Relaxed structures: Pm-3m ThRh3(110) on Fm-3m Cu(110)

3 cells of ThRh3(110) on 8 of Cu(110), with [1-11] along [001]; the film is strained by +0.7% and +0.7% in the plane and −0.4% along its normal. The learned potential PET-MAD placed the film on the substrate, for up to three pairs of terminations. DFT then relaxed up to 6 Å on each side of the interface, with the rest of the substrate held and the rest of the film rigid, and the same atoms of each slab alone.

The interface (80 Cu, 36 Rh and 12 Th atoms), relaxed in r2SCAN+rVV10:
128
Lattice="0 7.1388 0 -10.0957 0 0 0 0 35.84" pbc="T T F"
Cu -8.83 1.783 6.651
Cu -6.306 1.783 6.651
Cu -3.782 1.783 6.651
Cu -1.258 1.783 6.651
Cu -8.83 5.352 6.651
Cu -6.306 5.352 6.651
Cu -3.782 5.352 6.651
Cu -1.258 5.352 6.651
Cu -10.092 3.568 7.786
Cu -7.568 3.568 7.786
Cu -5.044 3.568 7.786
Cu -2.52 3.568 7.786
Cu -10.092 7.137 7.786
Cu -7.568 7.137 7.786
Cu -5.044 7.137 7.786
Cu -2.52 7.137 7.786
Cu -8.829 1.785 9.083
Cu -6.305 1.785 9.083
Cu -3.781 1.785 9.083
Cu -1.257 1.785 9.083
Cu -8.829 5.354 9.083
Cu -6.305 5.354 9.083
Cu -3.781 5.354 9.083
Cu -1.257 5.354 9.083
Cu -10.094 0 10.318
Cu -7.57 0 10.318
Cu -5.046 0 10.318
Cu -2.523 0 10.318
Cu -10.094 3.569 10.318
Cu -7.57 3.569 10.318
Cu -5.046 3.569 10.318
Cu -2.523 3.569 10.318
Cu -8.834 1.785 11.556
Cu -6.31 1.785 11.556
Cu -3.786 1.785 11.556
Cu -1.262 1.785 11.556
Cu -8.834 5.354 11.556
Cu -6.31 5.354 11.556
Cu -3.786 5.354 11.556
Cu -1.262 5.354 11.556
Cu -7.571 0.005 12.758
Cu -5.025 0.012 12.829
Cu -7.575 3.568 12.779
Cu -5.023 3.558 12.837
Cu -0.032 3.58 12.832
Cu -0.027 7.131 12.833
Cu -2.525 3.576 12.872
Cu -2.529 7.132 12.879
Cu -8.869 1.792 13.992
Cu -6.284 5.35 13.983
Cu -6.293 1.797 14.088
Cu -3.756 1.796 14.145
Cu -8.855 5.35 14.061
Cu -1.277 1.775 14.195
Cu -3.785 5.345 14.215
Cu -1.291 5.36 14.165
Cu -7.576 0.01 15.165
Cu -7.56 3.573 15.231
Cu -5.013 0.054 15.349
Cu -5.026 3.532 15.407
Cu -0.032 3.583 15.376
Cu -0.035 7.119 15.38
Cu -2.54 0.007 15.501
Cu -2.509 3.564 15.477
Cu -6.281 5.381 16.327
Cu -8.795 1.799 16.35
Cu -8.87 5.326 16.547
Cu -6.276 1.815 16.674
Cu -3.726 1.855 16.721
Cu -1.337 5.338 16.741
Cu -1.165 1.805 16.84
Cu -3.834 5.244 16.854
Cu -7.55 7.061 17.517
Cu -7.461 3.667 17.664
Cu -4.92 0.114 17.817
Cu -10.074 7.008 17.908
Cu -10.073 3.76 18.005
Cu -2.44 0.034 18.075
Cu -2.476 3.472 18.113
Cu -6.004 5.28 18.608
Rh -8.724 1.85 18.741
Rh -5.027 2.901 18.746
Rh -8.466 5.489 19.322
Rh -3.678 5.322 19.461
Rh -1.013 1.675 19.61
Rh -6.609 0.624 19.656
Th -4.057 0.888 20.646
Th -0.876 5.515 20.551
Rh -2.629 3.285 20.672
Th -7.45 3.209 20.762
Rh -9.136 0.562 20.863
Rh -5.861 5.638 21.009
Rh -1.619 0.78 22.125
Rh -0.025 3.092 22.078
Rh -4.978 3.211 22.187
Rh -8.464 5.455 22.204
Rh -3.284 5.611 22.184
Rh -6.589 0.859 22.299
Th -9.214 0.787 23.65
Rh -4.119 0.79 23.61
Rh -7.551 3.16 23.636
Th -2.457 3.172 23.624
Rh -0.804 5.534 23.567
Th -5.844 5.537 23.701
Rh -6.681 0.783 25.044
Rh -1.636 0.781 25.042
Rh -10.046 3.162 25.044
Rh -5.001 3.161 25.042
Rh -8.366 5.54 25.042
Rh -3.316 5.542 25.044
Rh -9.204 0.781 26.498
Th -4.159 0.785 26.497
Th -7.524 3.165 26.497
Rh -2.473 3.161 26.498
Rh -5.839 5.541 26.498
Th -0.794 5.544 26.497
Rh -6.702 0.752 27.982
Rh -1.615 0.807 27.991
Rh -10.067 3.131 27.982
Rh -4.98 3.187 27.991
Rh -3.337 5.511 27.982
Rh -8.345 5.566 27.991
Rh -4.16 0.776 29.221
Rh -7.525 3.156 29.221
Rh -0.795 5.535 29.221
Th -9.201 0.781 29.278
Th -2.47 3.16 29.278
Th -5.835 5.54 29.278

The strained slab of Pm-3m ThRh3(110) alone (36 Rh and 12 Th atoms), relaxed in r2SCAN+rVV10:
48
Lattice="0 7.1388 0 -10.0957 0 0 0 0 23.04" pbc="T T F"
Rh -6.762 0.724 6.683
Rh -1.582 0.868 6.684
Rh -0.032 3.104 6.683
Rh -4.947 3.248 6.685
Rh -3.397 5.484 6.683
Rh -8.312 5.627 6.684
Th -4.173 0.795 7.671
Th -7.538 3.175 7.671
Th -0.807 5.554 7.671
Rh -9.22 0.795 7.861
Rh -2.49 3.175 7.861
Rh -5.855 5.554 7.861
Rh -1.683 0.75 9.306
Rh -6.662 0.841 9.306
Rh -5.049 3.129 9.306
Rh -10.027 3.22 9.306
Rh -8.414 5.509 9.306
Rh -3.297 5.6 9.306
Th -9.221 0.795 10.69
Rh -4.173 0.795 10.682
Rh -7.538 3.175 10.682
Th -2.49 3.175 10.69
Th -5.855 5.555 10.69
Rh -0.808 5.554 10.682
Rh -6.696 0.796 12.111
Rh -1.651 0.795 12.108
Rh -10.061 3.176 12.111
Rh -5.016 3.174 12.108
Rh -8.381 5.554 12.108
Rh -3.331 5.555 12.111
Rh -9.219 0.795 13.565
Th -4.174 0.798 13.563
Th -7.539 3.178 13.563
Rh -2.488 3.175 13.565
Rh -5.854 5.554 13.565
Th -0.809 5.558 13.563
Rh -6.717 0.765 15.049
Rh -10.082 3.145 15.049
Rh -3.352 5.524 15.049
Rh -1.63 0.821 15.058
Rh -4.995 3.2 15.058
Rh -8.36 5.58 15.058
Th -9.216 0.794 16.345
Rh -4.175 0.789 16.287
Rh -7.54 3.169 16.287
Th -2.485 3.174 16.345
Rh -0.809 5.549 16.287
Th -5.85 5.553 16.345

The interface (80 Cu, 36 Rh and 12 Th atoms), relaxed in r2SCAN+rVV10:
128
Lattice="0 7.1388 0 -10.0957 0 0 0 0 38.4" pbc="T T F"
Cu -8.83 1.783 7.653
Cu -6.306 1.783 7.653
Cu -3.782 1.783 7.653
Cu -1.258 1.783 7.653
Cu -8.83 5.352 7.653
Cu -6.306 5.352 7.653
Cu -3.782 5.352 7.653
Cu -1.258 5.352 7.653
Cu -10.092 3.568 8.789
Cu -7.568 3.568 8.789
Cu -5.044 3.568 8.789
Cu -2.52 3.568 8.789
Cu -10.092 7.137 8.789
Cu -7.568 7.137 8.789
Cu -5.044 7.137 8.789
Cu -2.52 7.137 8.789
Cu -8.829 1.785 10.086
Cu -6.305 1.785 10.086
Cu -3.781 1.785 10.086
Cu -1.257 1.785 10.086
Cu -8.829 5.354 10.086
Cu -6.305 5.354 10.086
Cu -3.781 5.354 10.086
Cu -1.257 5.354 10.086
Cu -10.094 0 11.321
Cu -7.57 0 11.321
Cu -5.046 0 11.321
Cu -2.523 0 11.321
Cu -10.094 3.569 11.321
Cu -7.57 3.569 11.321
Cu -5.046 3.569 11.321
Cu -2.523 3.569 11.321
Cu -8.834 1.785 12.559
Cu -6.31 1.785 12.559
Cu -3.786 1.785 12.559
Cu -1.262 1.785 12.559
Cu -8.834 5.354 12.559
Cu -6.31 5.354 12.559
Cu -3.786 5.354 12.559
Cu -1.262 5.354 12.559
Cu -7.575 0 13.836
Cu -5.053 0.004 13.792
Cu -2.524 0.008 13.83
Cu -0.001 0.005 13.83
Cu -7.585 3.577 13.818
Cu -5.053 3.575 13.828
Cu -2.515 3.568 13.815
Cu -0.003 3.572 13.835
Cu -8.839 1.781 15.121
Cu -6.326 1.803 15.078
Cu -3.789 1.808 15.094
Cu -1.256 1.788 15.111
Cu -6.319 5.35 15.11
Cu -8.85 5.37 15.105
Cu -3.78 5.351 15.055
Cu -1.266 5.37 15.117
Cu -5.055 0.012 16.233
Cu -7.592 3.6 16.322
Cu -2.517 3.568 16.323
Cu -2.526 0.033 16.362
Cu -0.012 0.006 16.372
Cu -5.06 3.584 16.388
Cu -0.008 3.583 16.366
Cu -7.577 7.128 16.384
Cu -6.356 1.806 17.543
Cu -3.773 5.378 17.486
Cu -3.817 1.814 17.607
Cu -1.28 1.787 17.64
Cu -8.83 5.38 17.625
Cu -8.846 1.801 17.653
Cu -6.271 5.36 17.677
Cu -1.287 5.36 17.662
Cu -5.085 0.075 18.614
Cu -2.63 3.543 18.775
Cu -7.483 3.6 18.755
Cu -0.013 0.007 18.852
Cu -10.09 3.591 18.885
Cu -2.608 7.093 18.947
Cu -7.516 0.118 18.955
Cu -5.331 2.734 19.53
Rh -4.253 5.115 19.893
Rh -1.346 1.81 20.202
Rh -8.661 5.397 20.168
Rh -6.465 4.596 21.079
Th -8.386 2.419 21.23
Rh -3.431 2.779 21.182
Th -1.559 4.983 21.197
Rh -9.964 0.112 21.336
Th -4.922 0.233 21.362
Rh -7.498 0.048 22.589
Rh -2.385 0.265 22.6
Rh -5.849 2.493 22.681
Rh -0.731 2.554 22.71
Rh -9.206 4.843 22.71
Rh -4.077 4.985 22.724
Rh -4.966 0.161 24.12
Rh -8.317 2.502 24.1
Th -3.277 2.547 24.118
Th -6.647 4.897 24.089
Rh -1.589 4.935 24.094
Th -9.998 0.147 24.184
Rh -7.496 0.138 25.555
Rh -2.45 0.138 25.554
Rh -5.815 2.518 25.554
Rh -0.766 2.517 25.555
Rh -9.181 4.898 25.554
Rh -4.131 4.897 25.555
Rh -10.015 0.142 27.002
Th -4.978 0.129 26.951
Th -8.343 2.508 26.951
Rh -3.285 2.522 27.002
Rh -6.65 4.901 27.002
Th -1.612 4.888 26.951
Rh -2.393 0.214 28.33
Rh -5.758 2.594 28.33
Rh -9.123 4.973 28.33
Rh -7.497 0.136 28.48
Rh -0.766 2.515 28.48
Rh -4.132 4.895 28.48
Rh -4.93 0.192 29.744
Rh -8.296 2.571 29.744
Rh -1.565 4.951 29.744
Th -9.952 0.229 29.961
Th -3.221 2.608 29.961
Th -6.586 4.988 29.961
Rh -6.01 2.232 30.872
Rh -9.375 4.612 30.872
Rh -2.645 6.992 30.872

The strained slab of Pm-3m ThRh3(110) alone (36 Rh and 12 Th atoms), relaxed in r2SCAN+rVV10:
48
Lattice="0 7.1388 0 -10.0957 0 0 0 0 24" pbc="T T F"
Rh -0.46 2.683 6.509
Rh -4.23 3.826 7.24
Rh -8.379 6.894 7.219
Rh -2.764 1.844 7.628
Th -1.523 4.886 7.646
Th -4.928 0.296 7.739
Rh -0.621 0.333 7.742
Th -8.256 2.717 7.697
Rh -6.474 5.191 7.908
Rh -5.809 2.692 9.147
Rh -9.116 5.022 9.129
Rh -0.672 2.622 9.277
Rh -7.284 0.354 9.356
Rh -4.107 5.079 9.357
Rh -2.529 7.137 9.439
Rh -8.32 2.602 10.632
Th -3.253 2.608 10.626
Rh -1.521 4.918 10.619
Th -9.95 0.204 10.652
Rh -4.948 0.28 10.684
Th -6.66 4.964 10.741
Rh -7.472 0.207 12.127
Rh -2.425 0.208 12.126
Rh -5.791 2.588 12.126
Rh -0.741 2.587 12.127
Rh -9.156 4.967 12.126
Rh -4.106 4.966 12.127
Th -4.953 0.198 13.523
Th -8.318 2.578 13.523
Th -1.588 4.957 13.523
Rh -9.991 0.212 13.574
Rh -3.26 2.592 13.574
Rh -6.625 4.971 13.574
Rh -2.368 0.284 14.902
Rh -5.733 2.664 14.902
Rh -9.099 5.043 14.902
Rh -7.472 0.206 15.052
Rh -0.742 2.585 15.052
Rh -4.107 4.965 15.052
Rh -4.906 0.262 16.316
Rh -8.271 2.641 16.316
Rh -1.541 5.021 16.316
Th -9.927 0.298 16.533
Th -3.196 2.678 16.533
Th -6.562 5.058 16.533
Rh -5.985 2.302 17.444
Rh -9.351 4.682 17.444
Rh -2.62 7.061 17.444

The interface (80 Cu, 36 Rh and 12 Th atoms), relaxed in r2SCAN+rVV10:
128
Lattice="0 7.1388 0 -10.0957 0 0 0 0 35.84" pbc="T T F"
Cu -8.83 1.783 6.587
Cu -6.306 1.783 6.587
Cu -3.782 1.783 6.587
Cu -1.258 1.783 6.587
Cu -8.83 5.352 6.587
Cu -6.306 5.352 6.587
Cu -3.782 5.352 6.587
Cu -1.258 5.352 6.587
Cu -10.092 3.568 7.722
Cu -7.568 3.568 7.722
Cu -5.044 3.568 7.722
Cu -2.52 3.568 7.722
Cu -10.092 7.137 7.722
Cu -7.568 7.137 7.722
Cu -5.044 7.137 7.722
Cu -2.52 7.137 7.722
Cu -8.829 1.785 9.019
Cu -6.305 1.785 9.019
Cu -3.781 1.785 9.019
Cu -1.257 1.785 9.019
Cu -8.829 5.354 9.019
Cu -6.305 5.354 9.019
Cu -3.781 5.354 9.019
Cu -1.257 5.354 9.019
Cu -10.094 0 10.254
Cu -7.57 0 10.254
Cu -5.046 0 10.254
Cu -2.523 0 10.254
Cu -10.094 3.569 10.254
Cu -7.57 3.569 10.254
Cu -5.046 3.569 10.254
Cu -2.523 3.569 10.254
Cu -8.834 1.785 11.493
Cu -6.31 1.785 11.493
Cu -3.786 1.785 11.493
Cu -1.262 1.785 11.493
Cu -8.834 5.354 11.493
Cu -6.31 5.354 11.493
Cu -3.786 5.354 11.493
Cu -1.262 5.354 11.493
Cu -7.598 3.572 12.731
Cu -5.042 3.568 12.723
Cu -2.499 3.566 12.737
Cu -5.05 7.136 12.708
Cu -2.501 0.004 12.782
Cu -0.007 3.573 12.834
Cu -7.598 7.134 12.774
Cu -0.004 7.137 12.793
Cu -6.329 1.78 13.954
Cu -3.779 1.769 13.997
Cu -6.327 5.357 13.974
Cu -3.761 5.365 13.972
Cu -8.858 1.788 14.098
Cu -1.235 1.779 14.105
Cu -8.864 5.354 14.096
Cu -1.244 5.357 14.128
Cu -5.035 7.128 15.143
Cu -2.526 3.542 15.17
Cu -7.606 3.576 15.178
Cu -5.042 3.581 15.176
Cu -7.587 0 15.317
Cu -2.494 0.007 15.348
Cu -10.073 0.009 15.363
Cu -0.032 3.571 15.541
Cu -6.284 1.784 16.366
Cu -3.733 5.372 16.444
Cu -6.332 5.35 16.476
Cu -3.715 1.759 16.556
Cu -8.888 1.684 16.715
Cu -8.802 5.432 16.714
Cu -1.254 1.612 16.782
Cu -1.151 5.569 16.778
Cu -7.563 3.499 17.514
Cu -2.359 3.665 17.467
Cu -5.045 7.102 17.491
Cu -4.939 3.614 17.566
Cu -7.451 0.068 17.915
Cu -2.701 6.915 18.149
Cu -10.041 3.61 18.169
Cu -6.07 1.846 18.755
Th -10.001 0.003 19.413
Rh -8.382 2.313 19.535
Rh -1.649 4.927 19.504
Th -6.565 4.854 19.744
Th -3.177 2.389 19.757
Rh -4.767 7.12 19.845
Rh -7.447 0.063 20.849
Rh -0.659 2.422 20.932
Rh -9.164 4.766 20.858
Rh -2.307 0.031 20.985
Rh -5.698 2.449 21.137
Rh -4.036 4.777 21.07
Rh -9.92 0.026 22.345
Th -8.287 2.397 22.45
Rh -3.18 2.401 22.494
Rh -6.629 4.795 22.463
Th -1.49 4.793 22.458
Th -4.91 0.023 22.563
Rh -7.469 0.014 23.878
Rh -2.323 0.032 23.892
Rh -5.759 2.414 23.925
Rh -0.697 2.389 23.884
Rh -9.088 4.807 23.87
Rh -4.05 4.761 23.907
Th -9.947 0.025 25.335
Rh -4.897 0.024 25.329
Rh -8.262 2.404 25.329
Th -3.216 2.405 25.335
Th -6.581 4.784 25.335
Rh -1.531 4.784 25.329
Rh -7.387 0.077 26.709
Rh -5.775 2.353 26.702
Rh -0.656 2.456 26.709
Rh -9.14 4.733 26.702
Rh -4.022 4.836 26.709
Rh -2.41 7.112 26.702
Rh -9.939 0.022 28.141
Rh -3.208 2.401 28.141
Rh -6.573 4.781 28.141
Th -4.899 0.02 28.431
Th -8.264 2.399 28.431
Th -1.534 4.779 28.431
Rh -2.295 0.123 29.326
Rh -0.758 2.294 29.335
Rh -5.66 2.502 29.326
Rh -4.123 4.674 29.335
Rh -9.025 4.882 29.326
Rh -7.488 7.054 29.335

The strained slab of Pm-3m ThRh3(110) alone (36 Rh and 12 Th atoms), relaxed in r2SCAN+rVV10:
48
Lattice="0 7.1388 0 -10.0957 0 0 0 0 23.04" pbc="T T F"
Th -9.945 0.028 6.7
Th -3.214 2.408 6.7
Th -6.58 4.788 6.7
Rh -4.899 0.026 6.751
Rh -8.265 2.406 6.751
Rh -1.534 4.785 6.751
Rh -7.431 0.016 7.967
Rh -2.367 0.04 7.966
Rh -5.732 2.419 7.966
Rh -0.7 2.395 7.967
Rh -9.098 4.799 7.966
Rh -4.065 4.775 7.967
Rh -9.945 0.028 9.436
Rh -3.215 2.408 9.436
Rh -6.58 4.788 9.436
Th -4.898 0.028 9.489
Th -8.263 2.408 9.489
Th -1.533 4.788 9.489
Rh -7.443 0.012 10.911
Rh -2.351 0.046 10.91
Rh -5.717 2.426 10.91
Rh -0.712 2.392 10.911
Rh -9.082 4.806 10.91
Rh -4.077 4.771 10.911
Th -9.946 0.03 12.344
Rh -4.896 0.029 12.338
Rh -8.261 2.409 12.338
Th -3.215 2.409 12.344
Th -6.581 4.789 12.344
Rh -1.53 4.788 12.338
Rh -7.386 0.081 13.717
Rh -5.774 2.358 13.71
Rh -0.656 2.461 13.717
Rh -9.139 4.737 13.71
Rh -4.021 4.84 13.717
Rh -2.409 7.117 13.71
Rh -9.938 0.027 15.149
Rh -3.207 2.406 15.149
Rh -6.573 4.786 15.149
Th -4.898 0.024 15.439
Th -8.263 2.404 15.439
Th -1.533 4.784 15.439
Rh -2.294 0.127 16.334
Rh -0.757 2.299 16.343
Rh -5.659 2.507 16.334
Rh -4.122 4.679 16.343
Rh -9.024 4.887 16.334
Rh -7.487 7.058 16.343
